Relaxed structures: Fm-3m YH2(110) on P-6m2 TaN(10-10)

4 cells of YH2(110) on 9 of TaN(10-10), with [1-11] along [1-210]; the film is strained by +1.9% and −2.2% in the plane and −0.1% along its normal. The learned potential PET-MAD placed the film on the substrate, for up to three pairs of terminations. DFT then relaxed up to 6 Å on each side of the interface, with the rest of the substrate held and the rest of the film rigid, and the same atoms of each slab alone.

The interface (56 H, 45 N, 45 Ta and 28 Y atoms), relaxed in r2SCAN+rVV10:
174
Lattice="0 8.7915 0 -8.6423 -2.9305 0 0 0 38.4" pbc="T T F"
Ta -5.761 0.002 7.017
Ta -2.88 0.002 7.017
Ta 0.001 0.002 7.017
Ta -5.761 2.932 7.017
Ta -2.88 2.932 7.017
Ta 0.001 2.932 7.017
Ta -5.761 5.863 7.017
Ta -2.88 5.863 7.017
Ta 0.001 5.863 7.017
N -7.203 -1.464 7.851
N -4.323 -1.464 7.851
N -7.203 1.467 7.851
N -4.323 1.467 7.851
N -1.442 1.467 7.851
N -7.203 4.397 7.851
N -4.323 4.397 7.851
N -1.442 4.397 7.851
N -1.442 7.328 7.851
Ta -8.64 -1.465 9.535
Ta -5.76 -1.465 9.535
Ta -8.64 1.466 9.535
Ta -5.76 1.466 9.535
Ta -2.879 1.465 9.535
Ta -8.64 4.396 9.535
Ta -5.76 4.396 9.535
Ta -2.879 4.396 9.535
Ta -2.879 7.326 9.535
N -7.205 -0.001 10.386
N -4.324 -0.001 10.386
N -1.443 -0.001 10.386
N -7.205 2.929 10.386
N -4.324 2.929 10.386
N -1.443 2.929 10.386
N -7.205 5.86 10.386
N -4.324 5.86 10.386
N -1.443 5.86 10.386
Ta -5.761 0 12.068
Ta -2.881 0 12.068
Ta 0 0 12.068
Ta -5.761 2.931 12.068
Ta -2.881 2.93 12.068
Ta 0 2.93 12.068
Ta -5.761 5.861 12.068
Ta -2.881 5.861 12.068
Ta 0 5.861 12.068
N -7.202 -1.465 12.914
N -4.321 -1.465 12.914
N -7.202 1.465 12.914
N -4.321 1.465 12.914
N -1.44 1.465 12.914
N -7.202 4.396 12.914
N -4.321 4.396 12.914
N -1.44 4.396 12.914
N -1.44 7.326 12.914
Ta -5.761 -1.467 14.61
Ta -5.761 1.465 14.611
Ta -2.881 1.464 14.611
Ta 0 1.465 14.61
Ta -5.761 4.395 14.615
Ta -2.881 4.396 14.609
Ta 0 4.394 14.61
Ta -2.881 7.326 14.615
Ta 0 7.326 14.606
N -1.442 -0.008 15.448
N -7.199 2.936 15.447
N -1.44 2.936 15.449
N -7.203 -0.008 15.45
N -4.317 0.002 15.461
N -4.326 2.926 15.461
N -7.199 5.86 15.461
N -4.321 5.86 15.454
N -1.444 5.86 15.461
Ta -5.764 0.005 17.143
Ta -0.008 0.015 17.147
Ta -8.634 2.91 17.143
Ta -2.879 2.92 17.141
Ta -2.865 -0.009 17.18
Ta -5.778 2.935 17.182
Ta -0.001 2.928 17.182
Ta -5.746 5.845 17.167
Ta -2.896 5.872 17.171
N -4.36 -1.474 17.838
N -7.195 1.468 17.782
N -1.448 1.462 17.78
N -4.281 4.402 17.841
N -7.174 -1.46 17.895
N -4.322 1.462 17.908
N -7.263 4.381 17.887
N -1.469 4.385 17.893
N -1.38 7.336 17.888
Y -0.014 7.296 20.087
Y -6.514 -1.471 20.182
Y -2.156 4.336 20.179
H -8.603 -2.247 20.307
Y -4.335 1.431 20.255
H -0.07 5.112 20.318
H -6.404 0.686 20.399
H -2.27 2.175 20.402
H -6.533 5.141 20.394
H -2.147 6.515 20.375
H -4.434 -0.717 20.504
H -4.247 3.579 20.493
H -7.583 -0.797 22.032
H -7.578 3.657 22.014
H -1.091 3.652 22.03
H -1.093 7.99 22.01
H -3.223 0.715 22.079
Y -7.602 1.44 22.078
Y -1.074 1.417 22.077
H -5.448 2.139 22.079
Y -5.436 4.37 22.106
H -3.274 5.067 22.067
H -5.397 6.579 22.071
Y -3.236 7.275 22.104
H -8.637 -2.22 23.907
Y -6.497 -1.5 23.918
H -4.357 -0.788 23.911
H -6.482 0.714 23.896
Y -4.337 1.426 23.932
H -2.191 2.137 23.896
H -4.316 3.64 23.912
Y -2.177 4.353 23.916
H -6.526 5.075 23.924
H -0.037 5.072 23.908
H -2.149 6.568 23.923
Y -0.016 7.287 23.9
H -7.585 -0.79 25.74
H -3.249 0.712 25.741
Y -7.578 1.426 25.74
Y -1.096 1.426 25.74
H -5.424 2.14 25.74
H -7.57 3.643 25.741
H -1.088 3.643 25.741
Y -5.417 4.356 25.74
H -3.264 5.071 25.74
H -5.41 6.573 25.741
Y -3.257 7.287 25.74
H -1.103 8.001 25.74
Y -6.498 -1.504 27.558
H -4.333 -0.801 27.571
H -6.505 0.727 27.571
H -0.024 0.727 27.571
Y -4.338 1.426 27.558
H -2.173 2.13 27.571
H -4.345 3.658 27.571
Y -2.177 4.357 27.558
H -6.494 5.06 27.571
H -0.012 5.06 27.571
H -2.184 6.588 27.571
Y -0.017 7.287 27.558
H -7.61 -0.784 29.398
H -3.233 0.708 29.397
H -5.449 2.147 29.398
H -7.554 3.639 29.397
H -1.072 3.639 29.397
H -3.289 5.077 29.398
H -5.393 6.569 29.397
H -1.128 8.008 29.398
Y -7.581 1.428 29.452
Y -1.099 1.428 29.452
Y -5.42 4.359 29.452
Y -3.26 7.289 29.452
Y -6.497 -1.502 31.052
Y -4.336 1.428 31.052
Y -2.176 4.359 31.052
Y -0.015 7.289 31.052
H -8.587 -2.232 31.374
H -4.413 -0.761 31.369
H -6.426 0.699 31.374
H -2.252 2.169 31.369
H -4.266 3.629 31.374
H -6.574 5.1 31.369
H -0.092 5.1 31.369
H -2.105 6.56 31.374

The strained slab of Fm-3m YH2(110) alone (56 H and 28 Y atoms), relaxed in r2SCAN+rVV10:
84
Lattice="0 8.7915 0 -8.6423 -2.9305 0 0 0 25.6" pbc="T T F"
H -8.597 -2.241 7.212
H -4.393 -0.791 7.213
H -6.437 0.69 7.213
H -2.232 2.14 7.213
H -4.276 3.62 7.213
H -6.553 5.07 7.213
H -0.072 5.07 7.213
H -2.115 6.551 7.212
Y -6.495 -1.516 7.475
Y -4.334 1.415 7.475
Y -2.173 4.345 7.475
Y -0.013 7.275 7.475
H -7.61 -0.789 9.126
H -3.219 0.687 9.126
Y -7.575 1.414 9.104
Y -1.093 1.414 9.104
H -5.449 2.141 9.126
H -7.541 3.617 9.126
H -1.059 3.617 9.126
Y -5.414 4.344 9.104
H -3.288 5.072 9.126
H -5.38 6.548 9.126
Y -3.254 7.275 9.104
H -1.128 8.002 9.126
Y -6.495 -1.518 10.98
H -4.334 -0.817 10.972
H -6.494 0.712 10.972
H -0.013 0.712 10.972
Y -4.334 1.413 10.98
H -2.174 2.114 10.972
H -4.334 3.643 10.972
Y -2.173 4.343 10.98
H -6.495 5.044 10.972
H -0.013 5.044 10.972
H -2.173 6.573 10.972
Y -0.013 7.274 10.98
H -7.582 -0.804 12.801
H -3.245 0.699 12.803
Y -7.574 1.412 12.802
Y -1.093 1.412 12.802
H -5.421 2.126 12.801
H -7.567 3.629 12.803
H -1.085 3.629 12.803
Y -5.414 4.342 12.802
H -3.26 5.057 12.801
H -5.406 6.56 12.803
Y -3.253 7.273 12.802
H -1.1 7.987 12.801
Y -6.495 -1.518 14.62
H -4.33 -0.815 14.633
H -6.502 0.713 14.633
H -0.02 0.713 14.633
Y -4.334 1.413 14.62
H -2.169 2.116 14.633
H -4.341 3.644 14.633
Y -2.174 4.343 14.62
H -6.49 5.046 14.633
H -0.009 5.046 14.633
H -2.181 6.574 14.633
Y -0.013 7.274 14.62
H -7.606 -0.797 16.459
H -3.229 0.694 16.458
Y -7.577 1.414 16.514
Y -1.096 1.414 16.514
H -5.446 2.133 16.459
H -7.55 3.625 16.458
H -1.069 3.625 16.458
Y -5.417 4.345 16.514
H -3.285 5.064 16.459
H -5.39 6.555 16.458
Y -3.256 7.275 16.514
H -1.125 7.994 16.459
Y -6.494 -1.516 18.113
Y -4.333 1.415 18.113
Y -2.172 4.345 18.113
Y -0.012 7.276 18.113
H -8.584 -2.246 18.436
H -4.41 -0.775 18.431
H -6.423 0.685 18.436
H -2.249 2.155 18.431
H -4.263 3.615 18.436
H -6.57 5.086 18.431
H -0.088 5.086 18.431
H -2.102 6.546 18.436
